Relaxed crystal structures

Rb2MgMnF6 (Fm-3m), relaxed in r2SCAN:
{"group": "Fm-3m", "cell": {"a": 8.283}, "sites": [["Rb", "8c", 0.25, 0.25, 0.25], ["Mn", "4a", 0, 0, 0], ["Mg", "4b", 0.5, 0.5, 0.5], ["F", "24e", 0.2572, 0, 0]]}

Rb2CaMnF6 (Fm-3m), relaxed in r2SCAN:
{"group": "Fm-3m", "cell": {"a": 8.673}, "sites": [["Rb", "8c", 0.25, 0.25, 0.25], ["Mn", "4a", 0, 0, 0], ["Ca", "4b", 0.5, 0.5, 0.5], ["F", "24e", 0.2432, 0, 0]]}

Rb2BeMnF6 (Fm-3m), relaxed in r2SCAN:
{"group": "Fm-3m", "cell": {"a": 7.974}, "sites": [["Rb", "8c", 0.25, 0.25, 0.25], ["Mn", "4a", 0, 0, 0], ["Be", "4b", 0.5, 0.5, 0.5], ["F", "24e", 0.2711, 0, 0]]}
